Relaxed structures from a DFT study of a vacancy of O next to interstitial H in ZrSiO4 (I41/amd)

They can include metastable forms and reference structures, such as a clean host or a free molecule. Learned potentials proposed many of the starting structures, and made any amorphous part.

A periodic cell (HO119Si30Zr30, charge -3), relaxed in DD-r2SCAN (25.7% exact exchange):
180
Lattice="-9.8774 3.2925 -8.9279 3.2925 9.8774 8.9279 9.8774 -3.2925 -8.9279" pbc="T T T"
O 0.047 1.184 -15.981
Si 0.016 0.016 -14.889
O 1.208 3.276 -14.408
O 1.22 -0.009 -13.809
Zr 3.312 0.003 -13.377
Si -0.02 3.284 -13.384
O 3.277 2.042 -12.9
O -3.351 2.055 -12.937
O 0.033 2.077 -12.289
O 0.039 4.498 -12.297
Zr 0.013 -0.002 -11.9
Si -3.305 3.289 -11.91
Si 3.289 3.288 -11.899
O 2.085 -0.025 -11.464
O 4.517 -0.02 -11.46
O 2.075 6.601 -11.463
O -4.498 3.294 -10.818
O -2.083 3.292 -10.849
O 2.091 3.301 -10.808
O 4.503 3.295 -10.825
Si 3.299 -0.007 -10.406
Zr 0.006 3.29 -10.42
Zr -6.584 3.368 -10.4
Si 3.289 6.597 -10.406
O 6.614 -1.208 -9.995
O 0.005 1.211 -9.979
O 6.607 1.209 -10.002
O -0.019 5.373 -9.983
O -3.288 1.206 -9.353
O 3.286 1.212 -9.352
O -3.314 5.371 -9.357
O 3.287 5.379 -9.347
O 3.285 7.798 -9.333
Si 6.632 0.003 -8.909
Zr -3.298 3.293 -8.934
Zr 3.295 3.294 -8.926
Si -0.045 6.586 -8.919
O -7.775 3.243 -8.488
O -5.362 3.287 -8.498
O -1.215 3.29 -8.504
O 1.21 3.294 -8.498
O 5.378 3.295 -8.505
O 1.221 0.003 -7.858
O 5.352 0.001 -7.913
O -1.259 6.586 -7.863
O 1.181 6.583 -7.866
O 5.37 6.575 -7.867
O 7.786 0.009 -7.816
H -7.67 5.529 -7.683
Zr -3.443 6.585 -7.46
Zr 3.323 0.002 -7.432
Si -6.562 3.271 -7.418
Si -0.004 3.292 -7.439
Si 6.591 3.295 -7.442
Zr 3.277 6.594 -7.442
O -3.289 2.079 -7.018
O 3.3 2.09 -7.02
O -3.312 4.499 -7.016
O 3.294 4.506 -7.02
O 3.278 8.647 -6.992
O 6.571 -2.1 -6.368
O 0 2.08 -6.378
O 6.57 2.098 -6.369
O -0.004 4.505 -6.38
O 6.596 4.508 -6.381
O 0.003 8.661 -6.382
O -6.457 4.406 -6.279
Zr 6.669 -0.001 -5.996
Zr -6.65 6.591 -6.013
Zr -0.035 6.587 -5.962
Zr 0.016 -0.001 -5.947
Si -3.289 3.289 -5.95
Si 3.299 3.299 -5.946
Zr 6.583 6.576 -5.949
O 4.519 0.001 -5.553
O -4.492 6.606 -5.558
O 2.097 0.004 -5.523
O -2.079 6.589 -5.518
O 2.071 6.582 -5.54
O 4.499 6.581 -5.535
O 8.543 -0.006 -5.32
O -4.473 3.249 -4.856
O -2.067 3.299 -4.901
O 2.079 3.292 -4.903
O 4.513 3.309 -4.893
O 8.68 3.256 -4.895
O -2.073 9.857 -4.887
O 2.093 9.904 -4.889
Si 3.325 0.003 -4.47
Zr 0.014 3.298 -4.462
Zr 6.583 3.272 -4.467
Si -3.304 6.596 -4.476
Si 3.282 6.589 -4.474
Zr 0.009 9.889 -4.467
O 0.008 7.805 -4.051
O 0.006 1.205 -4.038
O 6.532 1.225 -4.016
O -0.005 5.386 -4.047
O 6.597 5.366 -4.04
O -6.592 7.811 -3.999
O 6.592 7.784 -4.04
O -3.278 1.202 -3.392
O 3.315 1.218 -3.412
O -3.309 5.38 -3.408
O 3.288 5.377 -3.421
O 9.866 5.368 -3.403
O -3.313 7.802 -3.4
O 3.288 7.8 -3.412
Zr -3.272 3.293 -2.967
Zr 9.879 3.279 -2.976
Si -0.002 6.597 -2.981
Si 6.592 6.577 -2.975
Zr -3.286 9.897 -2.965
Zr 3.301 3.298 -2.914
O -1.202 3.293 -2.585
O 1.201 3.307 -2.6
O 5.391 3.301 -2.575
O 7.8 3.289 -2.543
O -5.373 9.892 -2.537
O -1.207 9.853 -2.545
O 1.218 9.873 -2.549
O 1.221 -0.027 -1.916
O -1.224 6.619 -1.933
O 1.211 6.606 -1.922
O 5.383 6.588 -1.913
O 7.802 6.58 -1.909
Si 0.014 3.292 -1.502
Si 6.574 3.292 -1.49
Zr 3.292 6.539 -1.491
Zr -3.29 6.583 -1.495
Zr 9.89 6.587 -1.486
Si 0.006 9.866 -1.484
O 3.257 2.11 -1.088
O 3.323 4.518 -1.113
O 9.854 4.501 -1.064
O -3.298 8.67 -1.064
O 3.304 8.667 -1.066
O -3.28 11.093 -1.068
O -0.036 2.017 -0.535
O -0.049 4.557 -0.521
O 6.559 4.505 -0.428
O 0.009 8.664 -0.412
O 6.582 8.66 -0.414
Zr 0.009 0.031 0.018
Zr 0.009 6.552 0.01
Zr 6.58 6.584 0.003
Si -3.294 9.886 -0.003
Si 3.303 9.869 0.004
Si 2.908 3.353 0.105
O -2.081 6.597 0.419
O 2.101 6.613 0.417
O 4.516 6.592 0.428
O 8.664 6.586 0.423
O 11.082 6.566 0.416
O 4.374 3.267 1.023
O -2.08 9.873 1.062
O 2.088 9.883 1.066
Zr 0.658 3.29 1.307
Si 3.304 6.592 1.494
Si 9.878 6.581 1.486
Zr 0.004 9.868 1.487
O 0.098 5.405 1.872
O 6.569 5.378 1.909
O -0.012 7.818 1.936
O 6.593 7.793 1.916
O 3.292 7.83 2.536
O -3.287 11.908 2.544
O 3.366 5.449 2.623
Si 0.023 6.57 2.965
Si 6.589 6.583 2.982
O -1.207 9.885 3.401
O 1.217 9.882 3.402
O 1.218 6.601 4.055
O 5.394 6.617 4.063
Zr 3.304 6.573 4.468
Si 0.005 9.874 4.465
O 3.304 8.666 4.878
O 6.615 8.673 5.526
Si 3.3 9.868 5.955
O 2.076 9.837 7

A periodic cell (HO119Si30Zr30, charge -1), relaxed in r2SCAN:
180
Lattice="-9.9343 3.3114 -8.9818 3.3114 9.9343 8.9818 9.9343 -3.3114 -8.9818" pbc="T T T"
Zr 0 0 -17.946
O -0.076 1.194 -16.054
O 1.233 3.449 -14.503
O 1.226 0.018 -13.913
Zr 3.329 -0.024 -13.462
Si -0.01 3.347 -13.465
O -3.311 2.086 -13.041
O 3.298 2.082 -13.032
O 0.029 2.109 -12.406
O -0.019 4.542 -12.363
Zr 0.005 0.01 -11.977
Si -3.314 3.31 -11.978
Si 3.311 3.31 -11.969
O 2.098 -0.009 -11.546
O 4.537 -0.008 -11.541
O 2.083 6.625 -11.542
O -4.531 3.324 -10.902
O -2.098 3.308 -10.897
O 2.094 3.315 -10.892
O 4.528 3.299 -10.894
Si 3.316 -0.004 -10.472
Zr 0 3.318 -10.475
Zr -6.629 3.37 -10.46
Si 3.305 6.626 -10.476
O 6.641 -1.22 -10.054
O 0.005 1.226 -10.052
O 6.653 1.216 -10.056
O -0.019 5.406 -10.039
O -3.313 1.218 -9.405
O 3.316 1.216 -9.402
O -3.351 5.405 -9.394
O 3.303 5.405 -9.405
O 3.301 7.841 -9.397
Si 0.012 0.003 -8.979
Si 6.684 -0.002 -8.969
Zr -3.315 3.306 -8.982
Zr 3.312 3.309 -8.98
Si -0.037 6.627 -8.971
O -5.403 3.295 -8.566
O -1.223 3.311 -8.552
O 1.217 3.31 -8.554
O 5.406 3.311 -8.559
O -7.838 3.319 -8.513
O 1.232 0.001 -7.905
O 5.438 0.002 -7.918
O 7.898 -0.022 -7.905
O -1.265 6.627 -7.909
O 1.189 6.624 -7.906
O 5.398 6.61 -7.914
Zr 3.345 -0.001 -7.477
Si -6.596 3.281 -7.467
Si -0.002 3.308 -7.483
Si 6.626 3.309 -7.489
Zr -3.406 6.62 -7.493
Zr 3.298 6.621 -7.487
H -7.97 5.704 -7.322
O -3.311 2.09 -7.06
O 3.319 2.095 -7.064
O -3.337 4.527 -7.055
O 3.309 4.529 -7.063
O 3.306 8.703 -7.053
O 6.622 -2.104 -6.408
O 0.003 2.089 -6.412
O 6.628 2.093 -6.417
O -0.004 4.529 -6.415
O 6.624 4.524 -6.414
O -0.005 8.713 -6.417
O -6.471 4.439 -6.337
Zr 6.69 -0.005 -6.013
Si -3.31 3.306 -5.982
Si 3.316 3.312 -5.987
Zr -6.659 6.559 -5.991
Zr -0.03 6.624 -5.994
Zr 6.62 6.603 -5.989
Si 3.301 9.933 -5.989
O 2.112 0.004 -5.56
O 4.552 0.007 -5.567
O -4.548 6.611 -5.575
O -2.119 6.627 -5.575
O 2.08 6.631 -5.573
O 4.524 6.626 -5.575
O 8.712 0.015 -5.531
O -4.506 3.27 -4.886
O -2.082 3.316 -4.922
O 2.093 3.31 -4.925
O 4.536 3.314 -4.922
O 8.718 3.292 -4.921
O -2.097 9.926 -4.914
O 2.095 9.923 -4.9
Si 3.337 0.008 -4.488
Zr 0.008 3.31 -4.495
Zr 6.622 3.295 -4.493
Si -3.33 6.625 -4.497
Si 3.303 6.636 -4.506
Zr -0.002 9.939 -4.492
O 0.022 1.212 -4.064
O 6.631 1.218 -4.064
O -0.025 5.41 -4.074
O 6.62 5.391 -4.062
O -0.009 7.845 -4.078
O 6.629 7.825 -4.066
O -6.608 7.844 -4.045
O -3.305 1.212 -3.414
O 3.323 1.229 -3.41
O -3.322 5.404 -3.423
O 3.307 5.415 -3.447
O 9.936 5.404 -3.417
O -3.335 7.844 -3.424
O 3.317 7.854 -3.432
Zr -3.301 3.307 -2.985
Zr 3.314 3.329 -2.972
Zr 9.925 3.315 -2.984
Si -0.009 6.63 -3.002
Si 6.626 6.61 -2.992
Zr -3.317 9.95 -2.988
O -1.212 3.269 -2.577
O 5.403 3.286 -2.584
O 7.832 3.316 -2.551
O 1.213 3.356 -2.6
O -5.41 9.942 -2.563
O -1.219 9.932 -2.568
O 1.221 9.936 -2.565
O 1.223 -0.02 -1.91
O -1.229 6.648 -1.934
O 1.214 6.634 -1.938
O 5.409 6.634 -1.921
O 7.843 6.608 -1.918
Si 0.012 3.325 -1.512
Si 6.598 3.307 -1.493
Zr -3.311 6.624 -1.5
Zr 3.312 6.622 -1.514
Zr 9.936 6.625 -1.495
Si 0.001 9.933 -1.496
O 9.916 4.531 -1.068
O 3.374 4.566 -1.142
O -3.315 8.725 -1.08
O 3.322 8.727 -1.077
O -3.319 11.168 -1.068
O 3.198 2.142 -1.044
O -0.062 4.565 -0.482
O 0.1 2.1 -0.441
O 6.57 4.523 -0.417
O 0.004 8.718 -0.421
O 6.633 8.713 -0.417
Si 3.009 3.434 0.04
Zr 0.001 6.615 -0.003
Zr 6.612 6.622 0.003
Si -3.316 9.943 -0.004
O -2.093 6.637 0.42
O 2.099 6.628 0.407
O 4.531 6.627 0.431
O 8.708 6.622 0.427
O 11.144 6.611 0.414
O 4.333 3.31 1.085
O -2.094 9.927 1.069
O 2.102 9.936 1.073
Zr 0.272 3.294 1.426
Si 3.306 6.609 1.498
Si 9.931 6.62 1.495
Zr 0.003 9.926 1.497
O 0.054 5.409 1.895
O 6.597 5.4 1.923
O -0.002 7.842 1.929
O 6.63 7.838 1.924
O 3.287 5.402 2.584
O 3.307 7.837 2.566
O -3.309 11.979 2.565
Si 0.01 6.608 2.988
Si 6.617 6.62 2.997
Zr 3.328 9.925 2.997
O -1.214 9.928 3.419
O 1.226 9.937 3.42
O 1.213 6.627 4.079
O 5.4 6.633 4.071
Zr 3.304 6.606 4.489
Si 0.006 9.932 4.49
O 3.313 8.712 4.917
O 6.636 8.726 5.568
Si 3.321 9.928 5.993
O 2.101 9.943 7.066

A periodic cell (HO119Si30Zr30, charge -2, net moment 1 μB), relaxed in r2SCAN:
180
Lattice="-9.9343 3.3114 -8.9818 3.3114 9.9343 8.9818 9.9343 -3.3114 -8.9818" pbc="T T T"
O 0.016 1.208 -16.072
Si 0.012 0.021 -14.978
O 1.21 3.345 -14.492
O 1.232 0.009 -13.901
Zr 3.332 -0.012 -13.458
Si -0.027 3.318 -13.455
O -3.357 2.072 -13.02
O 3.298 2.068 -13.006
O 0.03 2.096 -12.37
O 0.02 4.532 -12.361
Zr 0.011 0.006 -11.973
Si -3.324 3.309 -11.979
Si 3.308 3.307 -11.967
O 2.098 -0.017 -11.538
O 4.54 -0.015 -11.534
O 2.086 6.634 -11.537
O -4.529 3.317 -10.887
O -2.098 3.312 -10.907
O 2.1 3.317 -10.878
O 4.53 3.307 -10.892
Si 3.317 -0.006 -10.469
Zr 0.003 3.312 -10.476
Zr -6.624 3.369 -10.463
Si 3.308 6.631 -10.472
O 6.656 -1.216 -10.054
O 6.652 1.216 -10.061
O 0.005 1.221 -10.041
O -0.019 5.405 -10.039
O -3.306 1.213 -9.407
O 3.311 1.218 -9.404
O -3.349 5.405 -9.4
O 3.305 5.408 -9.404
O 3.306 7.844 -9.392
Si 0.014 -0.005 -8.976
Si 6.686 0.003 -8.961
Zr -3.315 3.307 -8.986
Zr 3.315 3.312 -8.979
Si -0.041 6.627 -8.972
O -5.394 3.292 -8.558
O -1.223 3.311 -8.553
O 1.218 3.312 -8.551
O 5.41 3.313 -8.56
O -7.823 3.308 -8.525
O 1.233 0.001 -7.903
O 5.409 0 -7.945
O 7.87 0.007 -7.877
O -1.267 6.626 -7.909
O 1.188 6.625 -7.908
O 5.4 6.61 -7.914
Zr 3.349 0.001 -7.476
Si -6.591 3.283 -7.462
Si -0.002 3.311 -7.484
Si 6.63 3.31 -7.488
H -7.78 5.668 -7.456
Zr -3.43 6.622 -7.497
Zr 3.298 6.632 -7.487
O -3.308 2.089 -7.061
O 3.322 2.1 -7.065
O -3.338 4.526 -7.057
O 3.313 4.534 -7.065
O 3.304 8.709 -7.045
O 6.614 -2.108 -6.406
O 0.002 2.091 -6.414
O 6.613 2.104 -6.409
O -0.003 4.532 -6.417
O 6.632 4.53 -6.417
O 0.001 8.711 -6.419
O -6.459 4.43 -6.322
Zr 0.018 -0.005 -5.984
Zr 6.704 -0.001 -6.025
Si -3.309 3.305 -5.984
Si 3.319 3.317 -5.988
Zr -6.676 6.59 -6.008
Zr -0.032 6.627 -5.996
Zr 6.622 6.606 -5.986
O 2.11 0.004 -5.557
O 4.547 0.003 -5.58
O -4.536 6.63 -5.585
O -2.109 6.625 -5.568
O 2.082 6.629 -5.575
O 4.525 6.624 -5.573
O 8.616 0.001 -5.393
O -4.5 3.261 -4.882
O -2.079 3.318 -4.929
O 2.093 3.311 -4.932
O 4.537 3.325 -4.921
O 8.726 3.275 -4.924
O -2.09 9.918 -4.914
O 2.105 9.955 -4.915
Si 3.343 0.004 -4.494
Zr 0.011 3.314 -4.498
Zr 6.623 3.289 -4.494
Si -3.329 6.628 -4.502
Si 3.303 6.634 -4.505
Zr 0.006 9.947 -4.493
O 0.014 1.213 -4.062
O -0.012 5.414 -4.074
O 6.629 5.391 -4.063
O -0.003 7.849 -4.079
O 6.63 7.826 -4.064
O 6.582 1.23 -4.045
O -6.622 7.848 -4.034
O -3.299 1.209 -3.412
O 3.331 1.226 -3.421
O -3.327 5.405 -3.428
O 3.307 5.412 -3.445
O 9.929 5.399 -3.42
O -3.332 7.844 -3.423
O 3.314 7.851 -3.432
Zr -3.298 3.308 -2.984
Zr 3.318 3.322 -2.964
Zr 9.932 3.304 -2.988
Si -0.004 6.634 -3.002
Si 6.629 6.61 -2.992
Zr -3.309 9.949 -2.986
O -1.213 3.299 -2.597
O 1.213 3.336 -2.616
O 5.408 3.307 -2.584
O 7.838 3.31 -2.553
O -5.405 9.944 -2.558
O -1.217 9.916 -2.562
O 1.224 9.93 -2.567
O 1.228 -0.03 -1.92
O -1.227 6.647 -1.938
O 1.219 6.646 -1.938
O 5.412 6.627 -1.923
O 7.846 6.613 -1.918
Si 0.009 3.316 -1.525
Si 6.603 3.309 -1.495
Zr -3.308 6.619 -1.502
Zr 3.313 6.602 -1.509
Zr 9.944 6.627 -1.494
Si 0.005 9.925 -1.495
O 3.24 2.126 -1.071
O 9.914 4.531 -1.069
O 3.348 4.552 -1.134
O -3.313 8.719 -1.075
O 3.324 8.72 -1.073
O -3.311 11.161 -1.07
O 0.033 2.059 -0.507
O -0.023 4.571 -0.512
O 6.583 4.527 -0.421
O 0.009 8.713 -0.416
O 6.626 8.71 -0.416
Zr 0.007 0.019 0.017
Zr 0.007 6.603 0.003
Zr 6.618 6.623 0.003
Si -3.313 9.94 -0.002
Si 2.976 3.393 0.053
O -2.088 6.63 0.422
O 2.11 6.634 0.412
O 4.539 6.626 0.43
O 8.713 6.623 0.425
O 11.149 6.611 0.419
O 4.349 3.315 1.061
O -2.091 9.927 1.069
O 2.102 9.935 1.076
Zr 0.544 3.31 1.342
Si 3.318 6.622 1.502
Si 9.935 6.621 1.495
Zr 0.005 9.923 1.498
O 0.091 5.417 1.887
O 6.604 5.403 1.922
O -0.007 7.849 1.938
O 6.631 7.837 1.926
O 3.332 5.441 2.612
O 3.311 7.857 2.56
O -3.311 11.974 2.562
Si 0.02 6.602 2.985
Si 6.624 6.62 2.999
O -1.213 9.934 3.42
O 1.226 9.936 3.422
O 1.221 6.632 4.081
O 5.412 6.641 4.078
Zr 3.313 6.609 4.492
Si 0.006 9.929 4.492
O 3.319 8.713 4.911
O 6.647 8.722 5.564
Si 3.322 9.925 5.991
O 2.095 9.916 7.054

A periodic cell (HO119Si30Zr30, charge -3), relaxed in r2SCAN:
180
Lattice="-9.9343 3.3114 -8.9818 3.3114 9.9343 8.9818 9.9343 -3.3114 -8.9818" pbc="T T T"
O 0.045 1.197 -16.076
Si 0.017 0.018 -14.98
O 1.214 3.302 -14.503
O 1.229 -0.007 -13.893
Zr 3.332 0.001 -13.457
Si -0.02 3.304 -13.467
O -3.368 2.067 -13.017
O 3.294 2.053 -12.982
O 0.035 2.089 -12.368
O 0.039 4.525 -12.373
Zr 0.014 -0.002 -11.972
Si -3.324 3.308 -11.981
Si 3.308 3.306 -11.971
O 2.097 -0.025 -11.534
O 4.545 -0.02 -11.529
O 2.085 6.638 -11.534
O -4.524 3.312 -10.883
O -2.092 3.31 -10.915
O 2.101 3.32 -10.874
O 4.53 3.313 -10.891
Si 3.319 -0.007 -10.469
Zr 0.006 3.309 -10.483
Zr -6.622 3.39 -10.464
Si 3.307 6.633 -10.47
O 6.654 -1.217 -10.055
O 6.648 1.217 -10.062
O 0.006 1.22 -10.041
O -0.019 5.402 -10.045
O -3.306 1.214 -9.409
O 3.307 1.219 -9.408
O -3.335 5.401 -9.413
O 3.306 5.407 -9.404
O 3.304 7.841 -9.389
Si 6.674 0.003 -8.961
Zr -3.317 3.312 -8.987
Zr 3.315 3.313 -8.98
Si -0.046 6.624 -8.973
O -5.391 3.303 -8.551
O -1.222 3.309 -8.556
O 1.218 3.313 -8.551
O 5.408 3.313 -8.558
O -7.821 3.277 -8.537
O 5.387 0.001 -7.958
O 1.23 0.004 -7.906
O 7.839 0.01 -7.864
O -1.267 6.623 -7.91
O 1.189 6.62 -7.914
O 5.4 6.612 -7.914
H -7.711 5.592 -7.683
Zr 3.344 0.002 -7.477
Si -6.597 3.29 -7.463
Si -0.003 3.311 -7.485
Si 6.629 3.313 -7.488
Zr -3.466 6.625 -7.504
Zr 3.296 6.632 -7.487
O -3.306 2.089 -7.06
O 3.32 2.101 -7.063
O -3.333 4.525 -7.059
O 3.313 4.533 -7.064
O 3.298 8.698 -7.037
O 6.61 -2.11 -6.407
O 0 2.091 -6.416
O 6.608 2.108 -6.408
O -0.004 4.531 -6.418
O 6.634 4.534 -6.419
O 0.003 8.71 -6.419
O -6.488 4.431 -6.317
Zr 0.017 -0.001 -5.984
Zr 6.708 -0.001 -6.031
Si -3.308 3.307 -5.985
Si 3.318 3.317 -5.983
Zr -6.685 6.625 -6.046
Zr -0.036 6.625 -5.999
Zr 6.621 6.613 -5.986
O 2.108 0.004 -5.558
O 4.546 0.001 -5.586
O -4.52 6.644 -5.589
O -2.09 6.625 -5.552
O 2.082 6.62 -5.575
O 4.525 6.619 -5.569
O 8.596 -0.005 -5.361
O -4.498 3.265 -4.883
O -2.078 3.318 -4.929
O 2.09 3.31 -4.932
O 4.54 3.328 -4.923
O 8.728 3.273 -4.925
O -2.084 9.914 -4.916
O 2.105 9.962 -4.919
Si 3.344 0.003 -4.497
Zr 0.014 3.316 -4.49
Zr 6.621 3.29 -4.494
Si -3.322 6.633 -4.503
Si 3.3 6.627 -4.502
Zr 0.009 9.946 -4.494
O 0.006 1.213 -4.063
O -0.005 5.415 -4.072
O 6.634 5.395 -4.065
O 6.63 7.829 -4.065
O 0.008 7.85 -4.076
O 6.571 1.232 -4.042
O -6.63 7.855 -4.026
O -3.296 1.21 -3.412
O 3.333 1.226 -3.433
O -3.328 5.409 -3.427
O 3.307 5.407 -3.441
O 9.923 5.397 -3.424
O -3.331 7.848 -3.42
O 3.307 7.846 -3.433
Zr -3.289 3.311 -2.984
Zr 9.935 3.298 -2.993
Si -0.002 6.635 -3
Si 6.63 6.614 -2.994
Zr -3.306 9.954 -2.982
Zr 3.32 3.317 -2.934
O -1.207 3.311 -2.597
O 1.211 3.325 -2.616
O 5.419 3.319 -2.589
O 7.845 3.308 -2.559
O -5.404 9.947 -2.554
O -1.214 9.91 -2.561
O 1.226 9.93 -2.566
O 1.227 -0.028 -1.928
O 1.218 6.643 -1.934
O 5.413 6.626 -1.925
O 7.848 6.618 -1.92
O -1.232 6.655 -1.944
Si 0.019 3.309 -1.51
Si 6.611 3.311 -1.499
Zr -3.309 6.621 -1.504
Zr 3.311 6.578 -1.502
Zr 9.947 6.625 -1.494
Si 0.007 9.923 -1.494
O 3.273 2.121 -1.091
O 3.337 4.547 -1.117
O 9.91 4.528 -1.071
O -3.316 8.718 -1.071
O 3.323 8.717 -1.074
O -3.301 11.158 -1.074
O -0.033 2.028 -0.53
O -0.047 4.581 -0.518
O 6.593 4.532 -0.43
O 0.009 8.713 -0.414
O 6.622 8.709 -0.416
Zr 0.009 0.028 0.016
Zr 0.009 6.591 0.009
Zr 6.618 6.622 0.002
Si -3.313 9.943 -0.003
Si 3.323 9.927 0.003
Si 2.917 3.377 0.107
O -2.092 6.634 0.42
O 4.543 6.63 0.429
O 8.712 6.624 0.425
O 11.146 6.603 0.418
O 2.113 6.651 0.418
O 4.393 3.281 1.031
O -2.091 9.929 1.069
O 2.1 9.94 1.073
Zr 0.641 3.31 1.316
Si 3.323 6.63 1.503
Si 9.934 6.619 1.495
Zr 0.004 9.925 1.496
O 0.096 5.432 1.883
O 6.606 5.41 1.92
O 6.631 7.84 1.927
O -0.013 7.861 1.945
O 3.382 5.477 2.636
O 3.311 7.875 2.552
O -3.308 11.975 2.559
Si 0.023 6.607 2.983
Si 6.627 6.622 3
O -1.214 9.941 3.421
O 1.225 9.938 3.422
O 1.225 6.638 4.079
O 5.423 6.655 4.087
Zr 3.323 6.61 4.493
Si 0.005 9.931 4.492
O 3.322 8.714 4.906
O 6.652 8.722 5.559
Si 3.319 9.923 5.99
O 2.087 9.894 7.043
